Relaxed structures: Pm-3m NiAl(110) on C2/c GdNbO4(010)

7 cells of NiAl(110) on 3 of GdNbO4(010), with [1-11] along [001]; the film is strained by +3.4% and −2.9% in the plane and +0.6% along its normal. The learned potential PET-MAD placed the film on the substrate, for up to three pairs of terminations. DFT then relaxed up to 6 Å on each side of the interface, with the rest of the substrate held and the rest of the film rigid, and the same atoms of each slab alone.

The interface (42 Al, 24 Gd, 24 Nb, 42 Ni and 96 O atoms), relaxed in r2SCAN+rVV10:
228
Lattice="5.095 0 0 1.1932 15.9298 0 0 0 48" pbc="T T F"
O 2.804 1.103 7.383
O 5.243 4.219 7.384
O 3.201 6.413 7.383
O 5.641 9.529 7.384
O 3.599 11.723 7.383
O 6.039 14.839 7.384
Nb 3.821 0.003 8.428
Gd 1.473 2.656 8.37
Nb 4.219 5.312 8.428
Gd 1.871 7.966 8.37
Nb 4.617 10.622 8.428
Gd 2.269 13.276 8.37
O 5.049 1.275 9.249
O 2.996 4.035 9.245
O 5.447 6.585 9.249
O 3.394 9.345 9.245
O 5.845 11.895 9.249
O 3.791 14.655 9.245
O 2.444 1.322 10.06
O 0.505 3.988 10.061
O 2.842 6.632 10.06
O 0.903 9.298 10.061
O 3.24 11.942 10.06
O 1.301 14.608 10.061
Nb 1.273 0.002 10.831
Nb 1.671 5.311 10.831
Nb 2.069 10.621 10.831
Gd 4.022 2.656 11.074
Gd 4.419 7.965 11.074
Gd 4.817 13.275 11.074
O 5.151 0.846 11.95
O 2.889 4.465 11.947
O 5.549 6.155 11.95
O 3.287 9.775 11.947
O 5.947 11.465 11.95
O 3.685 15.085 11.947
O 2.666 1.815 12.824
O 0.279 3.495 12.824
O 3.064 7.125 12.824
O 0.677 8.805 12.824
O 3.462 12.435 12.824
O 1.075 14.115 12.824
Gd 3.821 0 13.719
Gd 4.219 5.31 13.719
Gd 4.617 10.62 13.719
Nb 1.473 2.655 13.965
Nb 1.87 7.965 13.965
Nb 2.268 13.275 13.965
O 0.322 1.356 14.787
O 2.623 3.954 14.787
O 0.72 6.665 14.787
O 3.021 9.264 14.787
O 1.117 11.975 14.787
O 3.419 14.574 14.787
O 2.869 1.356 15.491
O 5.171 3.954 15.491
O 3.267 6.665 15.491
O 5.569 9.264 15.491
O 3.665 11.975 15.491
O 5.966 14.574 15.491
Nb 4.02 2.655 16.312
Nb 4.418 7.965 16.312
Nb 4.816 13.275 16.312
Gd 1.274 0 16.559
Gd 1.671 5.31 16.559
Gd 2.069 10.62 16.559
O 5.214 1.815 17.454
O 2.826 3.495 17.454
O 5.611 7.125 17.454
O 3.224 8.805 17.454
O 6.009 12.435 17.454
O 3.622 14.115 17.454
O 2.628 0.84 18.331
O 5.413 4.47 18.331
O 3.025 6.15 18.331
O 5.81 9.78 18.331
O 3.423 11.46 18.331
O 6.208 15.089 18.331
Gd 1.473 2.655 19.226
Gd 1.87 7.965 19.226
Gd 2.268 13.275 19.226
Nb 3.821 0 19.473
Nb 4.219 5.31 19.473
Nb 4.617 10.62 19.473
O 4.972 1.299 20.294
O 3.068 4.011 20.294
O 5.37 6.609 20.294
O 3.466 9.32 20.294
O 5.767 11.919 20.294
O 3.864 14.63 20.294
O 2.425 1.299 20.998
O 0.521 4.011 20.998
O 2.822 6.609 20.998
O 0.918 9.32 20.998
O 3.22 11.919 20.998
O 1.316 14.63 20.998
Nb 1.274 0 21.819
Nb 1.671 5.31 21.819
Nb 2.069 10.62 21.819
Gd 4.02 2.655 22.066
Gd 4.418 7.965 22.066
Gd 4.816 13.275 22.066
O 0.08 0.84 22.961
O 2.865 4.47 22.961
O 0.478 6.15 22.961
O 3.263 9.78 22.961
O 0.876 11.46 22.961
O 3.661 15.089 22.961
O 2.662 1.825 23.797
O 0.686 8.81 23.823
O 3.424 12.417 23.792
O 1.058 14.117 23.8
O 0.296 3.514 23.866
O 3.104 7.119 23.911
Gd 3.818 0.004 24.684
Gd 4.564 10.599 24.722
Gd 4.284 5.323 24.785
Nb 2.227 13.242 24.945
Nb 1.52 2.674 24.988
Nb 1.862 7.984 24.991
O 0.261 1.389 25.727
O 3.475 14.518 25.712
O 2.769 3.916 25.812
O 0.797 6.661 25.84
O 0.949 12.022 25.765
O 3.071 9.194 25.862
O 2.726 1.334 26.399
O 5.641 9.309 26.443
O 3.405 11.988 26.419
O 6.085 14.547 26.464
O 5.38 3.907 26.587
O 3.377 6.609 26.717
Nb 4.715 13.293 27.099
Nb 4.079 2.55 27.153
Nb 4.487 8.041 27.354
Gd 2.47 15.9 27.515
Gd 1.96 10.679 27.609
Gd 1.811 5.275 27.701
O 4.773 1.34 28.322
O 3.88 14.329 28.336
O 0.761 7.36 28.442
O 5.374 12.086 28.389
O 3.092 3.454 28.468
O 3.581 9.225 28.487
Al 4.957 12.046 30.237
Al 3.259 3.087 30.318
Al 1.373 7.543 30.277
Al 3.325 9.751 30.346
Ni 4.379 0.775 30.434
Ni 3.952 14.391 30.429
Al 4.939 5.239 30.548
Al 1.435 14.378 30.545
Al 1.82 0.761 30.61
Ni 0.779 3.03 30.648
Ni 2.413 12.036 30.594
Ni 2.351 5.343 30.669
Ni 3.873 7.376 30.682
Ni 0.845 9.88 30.673
Al 5.106 1.825 32.523
Ni 4.111 4.088 32.53
Ni 0.693 6.417 32.541
Ni 2.386 8.66 32.474
Al 4.919 8.665 32.461
Ni 4.117 10.961 32.464
Al 3.171 13.25 32.483
Ni 5.681 13.201 32.453
Al 4.752 15.51 32.458
Ni 2.581 1.883 32.561
Al 1.592 4.126 32.575
Al 3.243 6.371 32.636
Al 1.565 10.975 32.571
Ni 2.212 15.504 32.581
Ni 4.326 0.7 34.55
Ni 4.13 7.556 34.529
Al 3.227 9.811 34.525
Ni 5.768 9.807 34.505
Al 4.865 12.083 34.535
Al 1.368 14.346 34.537
Ni 3.937 14.357 34.536
Al 1.79 0.709 34.566
Ni 0.81 2.982 34.566
Al 3.386 2.981 34.579
Ni 2.439 5.246 34.587
Al 5 5.262 34.562
Al 1.567 7.544 34.552
Ni 2.346 12.087 34.561
Ni 2.602 1.844 36.593
Al 5.15 1.844 36.583
Al 1.681 4.12 36.583
Ni 4.228 4.12 36.593
Ni 0.759 6.395 36.593
Al 3.307 6.395 36.583
Ni 2.385 8.671 36.593
Al 4.933 8.671 36.583
Al 1.464 10.947 36.583
Ni 4.012 10.947 36.593
Al 3.091 13.222 36.583
Ni 5.638 13.222 36.593
Ni 2.169 15.498 36.593
Al 4.717 15.498 36.583
Al 1.79 0.706 38.629
Ni 4.337 0.705 38.577
Ni 0.869 2.981 38.577
Al 3.416 2.981 38.629
Ni 2.495 5.256 38.577
Al 5.042 5.257 38.629
Al 1.574 7.533 38.629
Ni 4.121 7.532 38.577
Al 3.2 9.809 38.629
Ni 5.747 9.808 38.577
Ni 2.278 12.084 38.577
Al 4.826 12.084 38.629
Al 1.357 14.36 38.629
Ni 3.905 14.359 38.577
Ni 2.605 1.843 40.572
Ni 4.231 4.119 40.572
Ni 0.762 6.395 40.572
Ni 2.389 8.671 40.572
Ni 4.015 10.946 40.572
Ni 5.641 13.222 40.572
Ni 2.172 15.498 40.572
Al 5.152 1.845 40.694
Al 1.683 4.121 40.694
Al 3.309 6.397 40.694
Al 4.935 8.672 40.694
Al 1.466 10.948 40.694
Al 3.093 13.224 40.694
Al 4.719 15.499 40.694

The strained slab of Pm-3m NiAl(110) alone (42 Al and 42 Ni atoms), relaxed in r2SCAN+rVV10:
84
Lattice="5.095 0 0 1.1932 15.9298 0 0 0 24" pbc="T T F"
Al 1.782 0.705 6.839
Al 3.408 2.98 6.839
Al 5.034 5.256 6.839
Al 1.565 7.532 6.839
Al 3.192 9.807 6.839
Al 4.818 12.083 6.839
Al 1.349 14.359 6.839
Ni 4.329 0.705 7.021
Ni 0.861 2.98 7.021
Ni 2.487 5.256 7.021
Ni 4.113 7.532 7.021
Ni 5.739 9.807 7.021
Ni 2.27 12.083 7.021
Ni 3.896 14.359 7.021
Al 5.143 1.842 8.947
Al 1.674 4.118 8.947
Al 3.3 6.394 8.947
Al 4.926 8.669 8.947
Al 1.457 10.945 8.947
Al 3.083 13.221 8.947
Al 4.71 15.496 8.947
Ni 2.595 1.842 8.953
Ni 4.221 4.118 8.953
Ni 0.752 6.394 8.953
Ni 2.379 8.669 8.953
Ni 4.005 10.945 8.953
Ni 5.631 13.221 8.953
Ni 2.162 15.496 8.953
Al 1.782 0.704 10.982
Ni 4.33 0.704 10.967
Ni 0.861 2.98 10.967
Al 3.409 2.98 10.982
Ni 2.487 5.255 10.967
Al 5.035 5.255 10.982
Al 1.566 7.531 10.982
Ni 4.114 7.531 10.967
Al 3.192 9.807 10.982
Ni 5.74 9.807 10.967
Ni 2.271 12.082 10.967
Al 4.818 12.082 10.982
Al 1.349 14.358 10.982
Ni 3.897 14.358 10.967
Ni 2.595 1.842 13.021
Al 5.143 1.842 13.01
Al 1.674 4.118 13.01
Ni 4.221 4.117 13.021
Ni 0.752 6.393 13.021
Al 3.3 6.393 13.01
Ni 2.379 8.669 13.021
Al 4.926 8.669 13.01
Al 1.458 10.945 13.01
Ni 4.005 10.945 13.021
Al 3.084 13.22 13.01
Ni 5.631 13.22 13.021
Ni 2.162 15.496 13.021
Al 4.71 15.496 13.01
Ni 4.331 0.703 15.004
Ni 0.862 2.979 15.004
Ni 2.488 5.254 15.004
Ni 4.114 7.53 15.004
Ni 5.74 9.806 15.004
Ni 2.272 12.081 15.004
Ni 3.898 14.357 15.004
Al 1.783 0.704 15.056
Al 3.409 2.979 15.056
Al 5.036 5.255 15.056
Al 1.567 7.531 15.056
Al 3.193 9.806 15.056
Al 4.819 12.082 15.056
Al 1.35 14.358 15.056
Ni 2.598 1.841 16.999
Ni 4.224 4.117 16.999
Ni 0.755 6.393 16.999
Ni 2.382 8.668 16.999
Ni 4.008 10.944 16.999
Ni 5.634 13.22 16.999
Ni 2.165 15.495 16.999
Al 5.145 1.843 17.121
Al 1.676 4.119 17.121
Al 3.302 6.395 17.121
Al 4.929 8.67 17.121
Al 1.46 10.946 17.121
Al 3.086 13.222 17.121
Al 4.712 15.497 17.121
